Relaxed structures: amorphous SiO2/HfO2 with an oxide layer of 50% In and 50% P

Each slab has the added oxide between SiO2 below and HfO2 above. Learned potentials melted, quenched and relaxed it. DFT then relaxed only its middle, for up to 12 steps.

A slab (Hf24In4O112P4Si24), relaxed in r2SCAN:
168
Lattice="10.5 0 0 0 10.5 0 0 0 30" pbc="T T F"
O 7.592 0.254 5.386
O 5.003 0.852 5.377
O 8.409 8.034 5.391
O 10.147 10.115 5.612
O 2.281 0.068 5.663
O 4.732 4.597 5.826
O 7.334 5.437 5.763
O 6.743 2.852 5.932
Si 8.635 9.6 5.914
Si 6.46 1.243 6.046
O 3.147 2.494 6.13
O 2.041 4.934 6.1
Si 3.574 0.929 6.175
O 9.927 5.965 6.197
Si 8.407 6.592 6.222
Si 6.264 4.363 6.381
Si 3.355 4.049 6.515
Si 0.918 10.482 6.561
Si 0.693 5.272 6.968
O 0.814 1.424 7.283
O 8.428 9.501 7.523
O 6.341 0.931 7.639
O 0.218 3.897 7.632
O 3.861 0.274 7.651
O 7.872 6.981 7.714
O 5.873 8.886 7.83
O 0.94 9.397 7.765
O 6.105 4.55 8.013
O 3.555 4.084 8.14
O 1.153 6.205 8.195
Si 7.405 8.448 8.219
Si 5.293 10.36 8.291
Si 0.314 2.493 8.373
O 9.287 2.164 8.767
Si 4.897 4.13 9.054
Si 0.8 9.492 9.396
O 1.532 2.501 9.452
Si 0.362 6.495 9.535
O 7.594 8.692 9.784
O 10.174 0.007 9.866
O 0.269 8.006 9.897
O 5.486 10.305 9.91
O 4.331 2.898 10.041
O 4.86 5.425 10.045
Si 9.258 1.316 10.203
O 2.176 9.736 10.191
O 10.139 5.37 10.264
O 7.763 0.807 10.496
Si 2.733 2.724 10.59
Si 6.938 9.943 10.612
O 9.846 2.162 11.396
O 2.188 3.994 11.436
O 2.69 1.404 11.53
Si 4.992 6.069 11.504
O 6.413 6.857 11.53
Si 2.442 10.319 11.723
In 0.159 3.972 11.757
O 3.843 7.165 11.93
O 7.048 9.377 12.119
O 3.878 9.738 12.266
O 4.981 4.957 12.671
Si 6.875 7.869 12.712
O 1.281 9.84 12.725
O 9.114 4.708 12.805
Si 4.115 8.355 13.034
O 8.094 7.219 13.511
O 0.123 6.718 13.588
Si 9.2 6.015 13.699
O 5.58 8.072 13.685
Si 4.67 4.988 14.245
In 0.871 8.491 14.228
O 3.183 8.38 14.372
O 4.135 3.46 14.523
O 3.433 5.913 14.726
O 5.988 5.316 15.096
O 8.812 5.37 15.221
O 10.005 9.458 15.54
O 7.702 2.981 15.648
Si 3.057 7.232 15.611
O 2.193 2.694 15.85
P 3.697 2.993 15.931
O 1.552 7.499 16.009
P 8.586 4.14 16.112
O 4.518 1.755 16.238
O 9.986 3.631 16.546
O 6.707 10.489 16.776
O 1.236 0.256 16.924
In 6.02 6.157 16.893
O 4.117 7.337 16.86
P 10.353 10.069 16.855
O 3.943 4.125 16.951
In 6.391 2.081 17.078
O 7.147 7.97 17.091
O 9.466 0.851 17.161
Hf 0.828 2.256 17.227
O 7.894 4.715 17.382
P 6.655 9.291 17.668
O 10.082 9.178 18.104
O 5.384 9.138 18.51
O 2.172 2.788 18.68
O 5.215 2.689 18.77
O 5.197 5.808 18.774
O 7.69 2.344 18.888
O 2.587 9.163 18.878
O 7.684 9.578 18.903
O 10.188 2.547 19.025
O 2.614 5.935 19.018
O 10.232 5.99 18.957
Hf 3.774 7.645 19.015
Hf 3.83 4.144 19.112
Hf 8.999 0.812 19.266
Hf 9.021 4.351 19.344
O 7.801 6.12 19.326
Hf 9.13 7.678 19.328
O 0.138 0.491 20.299
Hf 6.293 2.411 20.506
Hf 1.258 2.469 20.522
Hf 1.222 5.998 20.472
O 0.154 7.899 20.544
Hf 1.583 9.53 20.505
Hf 6.294 5.92 20.589
O 5.248 7.712 20.593
Hf 6.322 9.481 20.629
O 5.364 0.662 20.675
O 0.05 4.27 20.747
O 5.199 4.21 20.766
O 2.585 4.121 20.899
O 7.787 4.147 20.932
O 7.9 0.726 20.965
O 2.507 0.813 21.019
O 2.643 7.672 20.98
O 7.914 7.972 20.984
O 1.452 2.486 22.631
O 6.7 2.49 22.642
O 1.449 5.99 22.635
O 6.696 5.992 22.647
O 1.447 9.482 22.631
O 6.694 9.485 22.643
O 3.98 2.486 22.832
O 9.227 2.488 22.836
O 3.979 5.986 22.828
O 9.225 5.987 22.835
O 3.976 9.483 22.837
O 9.223 9.483 22.84
Hf 2.867 0.734 23.114
Hf 8.115 0.735 23.125
Hf 2.865 4.235 23.113
Hf 8.113 4.236 23.128
Hf 2.862 7.734 23.116
Hf 8.109 7.736 23.13
Hf 0.205 2.484 24.219
Hf 5.45 2.484 24.225
Hf 0.2 5.984 24.221
Hf 5.444 5.985 24.229
Hf 0.203 9.482 24.22
Hf 5.448 9.483 24.229
O 1.498 0.732 24.584
O 4.303 0.736 24.648
O 6.745 0.737 24.596
O 9.558 0.736 24.648
O 1.498 4.231 24.588
O 4.301 4.238 24.645
O 6.744 4.232 24.603
O 9.557 4.238 24.65
O 1.498 7.737 24.595
O 4.301 7.732 24.648
O 6.745 7.739 24.608
O 9.556 7.732 24.652

A slab (Hf24In4O112P4Si24), relaxed in r2SCAN:
168
Lattice="10.5 0 0 0 10.5 0 0 0 30" pbc="T T F"
O 1.678 7.81 5.307
O 2.26 10.498 5.54
O 1.025 2.388 5.749
O 1.518 5.007 5.804
O 9.948 6.637 5.772
O 4.038 8.484 5.959
O 7.526 5.428 6.078
Si 1.042 6.544 6.088
Si 2.509 8.99 6.065
Si 2.102 1.363 6.415
O 3.497 2.172 6.405
O 5.216 6.1 6.439
O 5.747 3.474 6.479
Si 0.705 3.779 6.524
O 9.637 4.157 6.498
O 5.687 0.768 6.565
Si 9.001 5.64 6.626
Si 6.244 4.941 6.925
Si 4.978 2.168 7.019
Si 4.938 7.596 6.967
O 6.199 8.6 7.239
O 2.074 9.091 7.617
O 1.365 6.654 7.687
Si 6.011 10.142 7.706
O 1.629 1.094 7.963
O 0.963 3.523 8.126
O 8.922 6.267 8.118
O 4.189 7.248 8.335
O 7.383 0.137 8.374
O 9.574 1.588 8.423
O 6.573 4.87 8.532
Si 1.471 7.997 8.613
O 4.911 2.234 8.662
O 4.709 10.22 8.732
Si 0.591 2.062 8.767
O 10.448 8.305 9.04
Si 8.236 1.189 9.242
Si 9.454 7.071 9.408
O 7.537 2.59 9.48
Si 4.579 1.046 9.727
Si 6.938 4.01 9.844
Si 3.773 7.124 9.853
O 2.345 7.845 9.964
O 10.243 5.979 10.339
O 8.256 7.672 10.345
O 3.151 1.267 10.395
O 3.615 5.6 10.374
O 8.53 0.285 10.529
O 0.578 2.169 10.468
O 5.566 3.806 10.644
O 5.004 7.795 10.715
O 8.002 4.734 10.801
O 5.716 1.078 10.91
Si 4.527 4.74 11.383
Si 9.369 5.245 11.5
Si 0.033 2.45 12.005
Si 8.296 7.796 11.978
Si 8.546 0.169 12.129
O 10.177 4.016 12.15
O 5.514 5.82 12.164
P 5.336 7.359 12.183
In 2.913 1.434 12.371
O 3.689 3.845 12.424
O 9.043 9.147 12.439
O 9.327 1.522 12.494
O 8.943 6.426 12.549
O 6.72 7.942 12.492
Si 5.815 1.08 12.555
O 7.164 0.318 12.918
O 4.528 0.209 12.979
O 4.192 7.709 13.042
O 1.813 10.107 13.01
O 1.076 1.984 13.235
O 5.725 2.554 13.257
Si 4.473 3.443 13.904
Si 1.091 0.468 14.217
In 3.454 9.313 14.184
O 3.423 2.363 14.453
O 1.849 5.664 14.684
O 4.64 4.743 14.774
O 10.213 0.06 14.866
O 0.159 7.549 15.205
O 5.377 8.993 15.207
O 2.292 0.316 15.333
O 9.966 5.101 15.424
P 0.624 6.131 15.502
O 3.261 7.862 15.736
Hf 3.356 5.563 16.209
P 4.706 8.182 16.294
Hf 10.202 9.272 16.535
Hf 3.132 1.947 16.556
O 5.153 6.749 16.695
O 5.208 2.092 16.789
O 1.112 2.281 16.808
O 7.529 3.045 16.88
O 1.265 6.027 16.941
O 3.201 3.841 17.026
In 9.453 3.896 16.992
O 8.715 8.202 17.126
O 1.247 8.677 17.452
O 4.669 8.938 17.625
P 6.367 2.482 17.722
O 10.11 0.132 18.276
O 2.874 0.948 18.396
O 3.234 6.095 18.417
O 6.735 1.188 18.48
O 9.596 5.558 18.454
Hf 0.9 1.739 18.7
O 9.798 2.94 18.734
Hf 1.383 7.21 18.749
O 5.918 3.563 18.759
O 6.588 6.474 18.892
Hf 8.453 7.28 18.853
Hf 4.76 7.364 19.056
O 10.245 8.056 19.658
O 2.781 8.312 19.664
O 7.888 9.03 19.722
O 1.419 3.335 19.976
Hf 6.546 0.02 20.126
In 2.915 4.726 20.142
O 5.101 9.024 20.128
Hf 3.233 10.226 20.059
Hf 9.957 4.444 20.181
Hf 6.722 4.825 20.209
Hf 9.759 9.937 20.156
O 1.219 0.451 20.48
O 8.187 3.616 20.528
O 1.184 5.955 20.515
O 4.745 5.817 20.602
O 8.343 0.792 20.716
O 4.75 0.963 20.657
O 8.362 6.107 20.676
O 3.025 4.846 22.295
O 6.528 4.846 22.296
O 10.028 4.848 22.298
O 3.027 10.096 22.284
O 6.524 10.099 22.284
O 10.027 10.102 22.282
O 3.026 2.122 22.479
O 6.526 2.123 22.482
O 10.027 2.127 22.48
O 3.027 7.37 22.489
O 6.528 7.371 22.488
O 10.027 7.373 22.478
Hf 1.276 1.008 22.766
Hf 4.775 1.006 22.764
Hf 8.277 1.009 22.765
Hf 1.276 6.256 22.779
Hf 4.777 6.256 22.78
Hf 8.277 6.255 22.78
Hf 3.027 3.588 23.874
Hf 6.527 3.588 23.876
Hf 10.027 3.589 23.878
Hf 3.027 8.845 23.871
Hf 6.528 8.845 23.87
Hf 10.027 8.843 23.865
O 4.775 4.882 24.249
O 1.276 10.134 24.237
O 4.775 10.136 24.238
O 8.273 10.135 24.234
O 1.276 2.439 24.297
O 4.775 2.44 24.295
O 8.276 2.44 24.299
O 1.278 4.882 24.251
O 8.276 4.881 24.252
O 1.272 7.694 24.3
O 4.777 7.695 24.303
O 8.28 7.696 24.3

A slab (Hf24In4O112P4Si24), relaxed in r2SCAN:
168
Lattice="10.5 0 0 0 10.5 0 0 0 30" pbc="T T F"
O 5.72 2.302 5.431
O 0.426 2.668 5.367
O 3.056 2.138 5.489
O 8.345 2.953 5.519
O 6.562 4.777 5.997
Si 6.883 3.196 6.127
Si 9.728 3.36 6.227
Si 4.426 1.811 6.279
Si 1.737 2.535 6.322
O 4.343 6.039 6.321
O 10.031 4.957 6.352
O 3.531 8.483 6.4
O 1.696 6.511 6.5
O 4.562 0.267 6.656
Si 3.181 6.99 6.902
Si 5.746 5.693 7.046
O 1.871 3.975 7.091
Si 0.891 5.282 7.192
O 1.403 1.349 7.398
O 6.633 6.939 7.534
Si 4.098 9.515 7.522
O 4.299 2.592 7.703
O 6.863 2.815 7.721
O 9.836 2.84 7.781
O 9.449 0.381 8.256
Si 0.095 1.511 8.354
O 5.412 4.876 8.407
O 5.341 8.984 8.412
Si 5.512 3.273 8.522
O 3.284 7.019 8.536
O 7.892 8.933 8.584
O 0.522 5.616 8.73
Si 6.588 8.017 8.738
O 2.936 9.624 8.674
Si 8.719 9.999 9.402
Si 2.825 8.252 9.502
O 0.292 1.723 9.949
O 1.321 7.861 9.851
O 5.387 3.069 10.095
Si 0.66 6.399 10.128
O 6.575 7.307 10.188
O 7.627 0.218 10.376
O 9.787 9.297 10.394
O 9.671 6.712 10.665
O 3.748 8.467 10.788
Si 9.994 2.031 11.349
O 8.393 2.488 11.307
Si 4.661 2.954 11.522
O 3.066 3.227 11.533
O 1.492 5.918 11.484
Si 9.651 8.127 11.495
Si 7.968 0.94 11.799
O 4.823 1.394 11.812
Si 6.879 7.296 11.777
O 0.455 3.05 12.088
O 9.56 0.656 12.189
O 8.191 8.162 12.18
Si 4.155 8.498 12.325
O 6.945 5.823 12.416
O 5.642 7.982 12.519
O 0.38 8.039 12.583
Si 1.959 2.791 12.662
O 5.41 3.792 12.701
Si 1.526 6.885 12.82
O 6.878 0.477 12.903
O 3.026 7.572 13.044
O 4.224 9.872 13.139
Si 5.243 0.648 13.156
O 2.111 1.28 13.194
Si 6.013 5.058 13.511
O 2.017 3.873 13.828
O 4.834 5.914 14.201
O 1.509 6.277 14.311
O 4.991 1.395 14.547
O 8.468 2.011 14.602
O 7.123 4.553 14.677
In 1.835 0.212 14.873
O 9.662 4.989 14.876
O 10.282 0.239 15.233
Hf 3.448 6.861 15.346
Hf 1.131 4.431 15.406
O 2.862 8.867 15.394
P 8.294 5.243 15.491
O 8.016 6.759 15.455
P 9.56 1.554 15.576
In 6.692 1.5 15.73
O 0.155 2.609 15.82
O 6.192 9.926 15.766
O 3.106 3.458 16.012
In 6.958 8.151 16.463
O 2.137 5.826 16.623
O 4.86 7.805 16.555
O 4.926 5.192 16.733
Hf 4.264 9.787 16.686
O 2.585 0.584 16.819
O 8.635 1.261 16.835
P 4.302 3.773 16.849
O 5.437 2.767 16.929
O 8.31 4.69 16.922
O 5.463 0.311 18.067
O 7.697 8.88 18.243
O 3.721 3.974 18.346
O 0.381 4.182 18.331
O 0.066 6.708 18.445
O 0.255 9.395 18.408
O 3.38 9.327 18.478
In 8.915 0.083 18.582
O 7.177 6.338 18.608
Hf 1.751 0.208 18.691
Hf 1.793 5.678 18.683
O 3.583 6.634 18.683
Hf 9.048 5.424 18.785
Hf 5.304 5.687 18.856
O 10.447 1.366 19.076
P 5.95 0.594 19.478
O 7.35 1.138 19.468
O 2.219 1.867 19.775
Hf 0.363 3.032 20.005
Hf 0.092 8.178 20.036
O 5.04 1.613 20.147
Hf 7.316 8.037 20.063
Hf 3.508 8.142 20.072
Hf 3.752 3.068 20.176
O 5.409 7.28 20.19
O 9.179 4.193 20.334
O 8.965 6.902 20.323
O 1.8 7.056 20.273
O 2.009 4.373 20.44
O 5.255 4.505 20.437
O 5.767 9.794 20.355
O 8.945 9.485 20.51
O 1.904 9.62 20.506
O 0.214 3.203 22.175
O 3.716 3.203 22.172
O 7.224 3.201 22.175
O 0.214 8.454 22.165
O 3.715 8.455 22.165
O 7.219 8.45 22.167
O 0.214 0.481 22.359
O 3.718 0.481 22.361
O 7.217 0.478 22.356
O 0.212 5.729 22.367
O 3.714 5.728 22.368
O 7.216 5.727 22.368
Hf 1.964 9.867 22.645
Hf 5.466 9.864 22.649
Hf 8.965 9.861 22.645
Hf 1.962 4.614 22.658
Hf 5.465 4.616 22.659
Hf 8.964 4.61 22.662
Hf 0.214 1.946 23.755
Hf 3.717 1.95 23.754
Hf 7.218 1.943 23.754
Hf 0.213 7.202 23.751
Hf 3.712 7.203 23.752
Hf 7.215 7.2 23.754
O 1.966 3.241 24.129
O 5.464 3.242 24.129
O 8.966 3.238 24.137
O 1.961 8.494 24.117
O 5.461 8.496 24.123
O 8.965 8.493 24.123
O 1.965 0.8 24.174
O 5.469 0.799 24.177
O 8.963 0.795 24.175
O 1.962 6.053 24.182
O 5.464 6.055 24.181
O 8.962 6.051 24.184

A slab (Hf24In4O112P4Si24), relaxed in r2SCAN:
168
Lattice="10.5 0 0 0 10.5 0 0 0 30" pbc="T T F"
O 8.34 2.939 5.382
O 9.342 5.638 5.622
O 2.795 9.296 5.812
O 0.24 7.899 5.946
O 4.373 0.968 5.97
O 0.444 3.66 5.98
Si 9.357 4.074 6.068
O 2.63 5.498 6.087
O 7.881 7.636 6.343
O 5.598 9.187 6.392
O 5.832 3.13 6.511
Si 9.432 7.019 6.489
Si 4.148 9.952 6.518
O 2.979 3.093 6.587
Si 1.805 4.212 6.712
O 5.072 6.774 6.68
Si 1.552 8.604 6.685
Si 4.413 2.364 6.819
Si 7.42 2.819 6.79
Si 6.339 7.835 6.957
Si 3.541 6.37 7.135
O 8.438 3.956 7.466
O 2.469 7.542 7.55
O 0.802 9.751 7.549
O 7.462 1.465 7.724
O 9.897 6.681 8.03
O 3.784 10.035 8.11
O 1.189 4.68 8.169
O 4.423 2.023 8.407
O 3.766 5.393 8.41
O 6.7 7.83 8.534
Si 0.62 0.262 8.788
O 9.77 1.144 8.774
O 1.883 1.278 8.789
Si 3.447 0.871 8.972
Si 0.252 5.694 9.03
Si 8.202 1.289 9.178
O 9.654 4.886 9.904
O 7.714 2.626 9.961
Si 4.196 5.491 9.982
O 5.764 5.867 10.028
Si 6.61 7.247 10.048
O 0.699 9.835 10.089
O 7.947 0.071 10.238
O 1.116 6.444 10.161
O 3.749 0.48 10.477
O 3.974 4.043 10.706
O 8.044 6.849 10.661
O 3.461 6.664 10.832
O 5.896 8.351 11.008
Si 8.924 5.576 11.182
Si 7.52 2.936 11.539
Si 1.969 6.807 11.502
Si 0.765 9.666 11.68
Si 8.336 0.171 11.841
O 8.031 4.41 11.892
Si 3.389 0.507 12.04
O 5.978 2.878 12.01
O 1.452 8.254 11.971
Si 4.439 3.331 12.099
O 9.749 9.958 12.191
O 1.814 0.226 12.349
O 8.373 1.745 12.27
O 9.953 6.081 12.279
Si 5.794 9.068 12.446
O 3.597 2.021 12.516
O 4.443 9.952 12.663
O 7.123 10.004 12.669
O 2.195 6.075 12.959
O 4.069 4.323 13.321
O 5.874 8.113 13.737
O 1.257 3.952 13.911
Si 2.625 4.801 13.882
In 10.191 5.298 14.115
O 0.151 7.344 14.683
O 10.173 9.869 15.014
O 8.529 5.139 15.262
O 2.575 0.059 15.386
O 9.691 2.56 15.391
In 0.799 1.149 15.467
O 3.011 4.94 15.54
P 10.097 8.444 15.546
Hf 6.411 8.645 15.555
O 8.538 8.059 15.8
O 2.091 2.653 16.218
O 4.381 9.075 16.339
P 3.559 10.41 16.543
O 4.642 1.026 16.56
O 6.259 7.03 16.552
P 2.288 4.08 16.658
P 9.166 2.46 16.834
Hf 8.127 6.138 16.797
O 7.718 1.948 16.884
O 0.27 8.369 16.928
O 1.036 4.852 17.049
O 6.859 9.751 17.16
O 10.138 1.349 17.399
O 9.232 3.72 17.712
Hf 6.202 0.994 17.865
O 3.204 4.012 17.948
O 2.784 10.447 17.881
O 7.035 5.46 18.349
In 5.139 4.759 18.441
In 5.457 8.182 18.367
O 9.332 6.415 18.452
O 5.622 2.805 18.735
O 4.227 6.571 18.663
O 9.347 9.805 18.755
Hf 0.031 8.123 18.905
Hf 0.234 4.72 19.039
O 0.929 2.803 19.114
O 5.045 10.077 19.052
O 1.336 6.618 19.198
Hf 0.332 0.797 19.317
O 1.345 9.419 19.631
O 7.137 1.018 19.797
O 6.993 8.02 19.796
Hf 3.278 10.083 20.062
Hf 2.686 2.977 20.214
Hf 7.925 6.109 20.173
Hf 2.976 6.309 20.249
Hf 8.083 9.741 20.237
O 1.988 1.112 20.487
O 1.674 4.655 20.549
Hf 6.308 2.679 20.614
O 4.16 4.522 20.599
O 9.46 4.856 20.608
O 9.54 0.907 20.747
O 4.426 1.491 20.75
O 6.748 4.579 20.684
O 9.389 8.053 20.696
O 3.796 8.174 20.704
O 8.143 2.889 22.341
O 8.144 6.389 22.341
O 8.142 9.89 22.342
O 2.891 2.89 22.351
O 2.893 6.388 22.353
O 2.891 9.891 22.352
O 0.17 2.886 22.542
O 5.417 2.885 22.547
O 0.171 6.387 22.54
O 5.418 6.384 22.545
O 0.169 9.885 22.543
O 5.417 9.885 22.547
Hf 4.304 1.136 22.839
Hf 9.556 1.135 22.827
Hf 4.304 4.635 22.838
Hf 9.556 4.636 22.826
Hf 4.306 8.135 22.837
Hf 9.557 8.135 22.826
Hf 1.639 2.885 23.934
Hf 6.893 2.884 23.928
Hf 1.639 6.385 23.934
Hf 6.893 6.384 23.928
Hf 1.639 9.884 23.935
Hf 6.893 9.884 23.929
O 2.934 1.138 24.311
O 8.186 1.138 24.299
O 2.933 4.635 24.31
O 8.186 4.637 24.297
O 2.934 8.137 24.308
O 8.185 8.136 24.296
O 0.493 1.135 24.355
O 5.747 1.134 24.36
O 0.492 4.636 24.356
O 5.746 4.635 24.359
O 0.492 8.134 24.356
O 5.746 8.134 24.36

A slab (Hf24In4O112P4Si24), relaxed in r2SCAN:
168
Lattice="10.5 0 0 0 10.5 0 0 0 30" pbc="T T F"
O 6.88 1.986 5.415
O 9.453 3.037 5.404
O 0.9 5.006 5.508
O 8.8 5.603 5.629
O 7.811 8.13 5.65
O 8.746 0.333 5.788
O 3.539 5.602 5.806
O 6.226 5.941 5.908
Si 8.409 1.913 5.991
Si 9.922 4.499 6.025
O 1.839 7.519 6.019
O 4.389 0.881 6.067
O 4.967 3.49 6.114
Si 5.539 1.998 6.338
Si 2.026 5.938 6.272
Si 7.684 6.596 6.251
O 10.185 8.838 6.337
O 2.057 10.131 6.319
Si 4.941 5.082 6.425
Si 8.664 9.329 6.398
Si 1.22 8.806 6.761
Si 3.386 0.126 7.109
O 8.416 2.32 7.562
O 10.035 4.465 7.654
O 3.985 9.291 7.795
O 5.978 1.661 7.883
O 1.813 5.718 7.873
O 7.998 6.759 7.866
O 8.048 9.364 7.918
O 4.933 5.23 8.028
O 3.024 1.074 8.352
O 1.264 8.725 8.383
O 1.68 3.224 8.451
Si 0.859 4.606 8.568
O 5.887 7.891 8.577
Si 7.259 2.281 8.677
Si 7.469 8.053 8.718
Si 4.512 8.521 9.096
Si 2.837 2.379 9.242
O 6.729 3.708 9.294
Si 5.257 4.42 9.375
O 4.148 3.266 9.459
O 3.536 7.352 9.635
O 10.188 10.488 9.651
Si 0.759 9.262 9.833
O 7.854 1.387 9.867
O 0.509 4.907 10.095
O 7.76 8.208 10.284
O 4.885 9.532 10.293
Si 9.145 0.785 10.618
O 5.063 5.444 10.634
O 2.599 1.81 10.743
O 2.022 9.79 10.694
O 0.106 8.112 10.772
Si 3.859 6.5 10.986
O 9.934 1.976 11.377
O 2.573 5.694 11.502
Si 1.081 5.081 11.601
Si 2.534 0.474 11.667
O 8.578 10.28 11.735
Si 7.79 8.873 11.768
Si 4.817 9.174 11.876
O 4.276 7.641 12.08
O 0.034 6.043 12.347
Si 10.272 7.636 12.306
O 1.144 3.666 12.376
O 6.337 9.154 12.429
O 3.841 10.356 12.435
Si 0.464 2.23 12.595
O 8.695 7.873 12.643
O 1.471 0.976 12.79
O 0.651 8.383 13.437
O 10.146 2.298 13.994
O 1.736 5.884 14.476
Hf 1.241 7.787 15.224
O 8.592 0.834 15.306
P 9.507 2.064 15.367
O 9.232 6.857 15.467
O 6.574 7.112 15.49
O 3.073 8.163 15.491
O 8.759 3.351 15.71
P 2.099 5.099 15.743
O 1.427 3.763 15.869
O 4.263 0.806 16.079
O 3.565 5.239 16.118
P 7.908 7.137 16.214
In 4.58 7.134 16.341
O 0.03 1.682 16.485
In 9.761 4.913 16.54
O 1.177 6.023 16.78
O 0.608 8.976 16.771
In 9.466 10.222 16.849
O 8.024 8.525 16.964
O 7.901 5.902 17.204
O 5.194 9.132 17.212
P 4.356 10.454 17.25
O 3.054 10.225 18.099
O 5.091 6.686 18.334
O 7.946 0.424 18.383
In 1.216 2.264 18.378
O 10.402 4.131 18.415
O 5.247 0.613 18.479
O 7.834 3.692 18.627
O 2.457 3.923 18.605
O 2.563 7.322 18.608
O 0.262 0.311 18.656
O 5.342 3.721 18.744
O 10.459 7.3 18.793
Hf 1.319 8.924 18.841
Hf 6.782 9.162 18.775
Hf 6.657 5.426 18.981
Hf 1.404 5.644 19.003
Hf 6.678 2.127 19.058
O 7.378 7.358 19.181
O 2.845 1.872 19.945
Hf 3.879 3.721 20.096
Hf 4.04 7.244 20.064
Hf 3.927 0.243 20.192
Hf 9.38 0.408 20.191
Hf 9.277 3.806 20.157
Hf 9.11 7.361 20.251
O 5.401 9.06 20.336
O 8.165 9.282 20.314
O 8.157 5.48 20.421
O 2.906 5.567 20.412
O 2.811 9.082 20.379
O 8.085 2.016 20.48
O 0.13 2.172 20.521
O 5.366 1.982 20.641
O 0.177 5.483 20.638
O 5.424 5.609 20.635
O 0.147 9.102 20.598
O 4.266 0.317 22.267
O 9.515 0.314 22.264
O 4.265 3.814 22.268
O 9.514 3.81 22.259
O 4.265 7.314 22.267
O 9.513 7.313 22.26
O 1.546 0.313 22.458
O 6.795 0.319 22.462
O 1.545 3.816 22.455
O 6.794 3.817 22.461
O 1.544 7.314 22.459
O 6.794 7.318 22.467
Hf 0.43 2.064 22.741
Hf 0.432 5.563 22.741
Hf 0.432 9.064 22.743
Hf 5.683 9.068 22.75
Hf 5.68 2.067 22.751
Hf 5.682 5.567 22.752
Hf 8.27 3.814 23.848
Hf 3.018 0.314 23.85
Hf 8.269 0.316 23.85
Hf 3.016 3.814 23.85
Hf 3.018 7.313 23.851
Hf 8.272 7.314 23.851
O 4.316 2.064 24.227
O 9.568 2.065 24.22
O 4.316 5.565 24.226
O 9.568 5.562 24.216
O 4.316 9.064 24.223
O 9.568 9.059 24.219
O 1.873 2.067 24.266
O 7.125 2.068 24.275
O 1.873 5.564 24.272
O 7.127 5.565 24.277
O 1.874 9.065 24.273
O 7.126 9.07 24.277
